Relaxed crystal structures

ZrWRe2 (Fm-3m), relaxed in r2SCAN:
{"group": "Fm-3m", "cell": {"a": 6.398}, "sites": [["Zr", "4a", 0, 0, 0], ["W", "4b", 0.5, 0.5, 0.5], ["Re", "8c", 0.25, 0.25, 0.25]]}

ZrMoTc2 (Fm-3m), relaxed in PBEsol:
{"group": "Fm-3m", "cell": {"a": 6.321}, "sites": [["Zr", "4a", 0, 0, 0], ["Mo", "4b", 0.5, 0.5, 0.5], ["Tc", "8c", 0.25, 0.25, 0.25]]}

Zr2Pd (I4/mcm), relaxed in PBEsol:
{"group": "I4/mcm", "cell": {"a": 6.628, "c": 5.335}, "sites": [["Zr", "8h", 0.1577, 0.6577, 0], ["Pd", "4a", 0, 0, 0.25]]}

Zr3Hg (Pm-3n), relaxed in PBEsol:
{"group": "Pm-3n", "cell": {"a": 5.518}, "sites": [["Zr", "6c", 0.25, 0, 0.5], ["Hg", "2a", 0, 0, 0]]}

ZrTi2Hg (P42/mmc), relaxed in PBEsol:
{"group": "P4_2/mmc", "cell": {"a": 5.252, "c": 5.31}, "sites": [["Zr", "2e", 0, 0, 0.25], ["Ti", "4k", 0.2528, 0.5, 0.5], ["Hg", "2c", 0, 0.5, 0]]}

HfZrNi (Fmmm), relaxed in r2SCAN:
{"group": "Fmmm", "cell": {"a": 8.803, "b": 9.424, "c": 5.209}, "sites": [["Zr", "8g", 0.1662, 0, 0], ["Hf", "8h", 0, 0.3389, 0], ["Ni", "8f", 0.25, 0.25, 0.25]]}
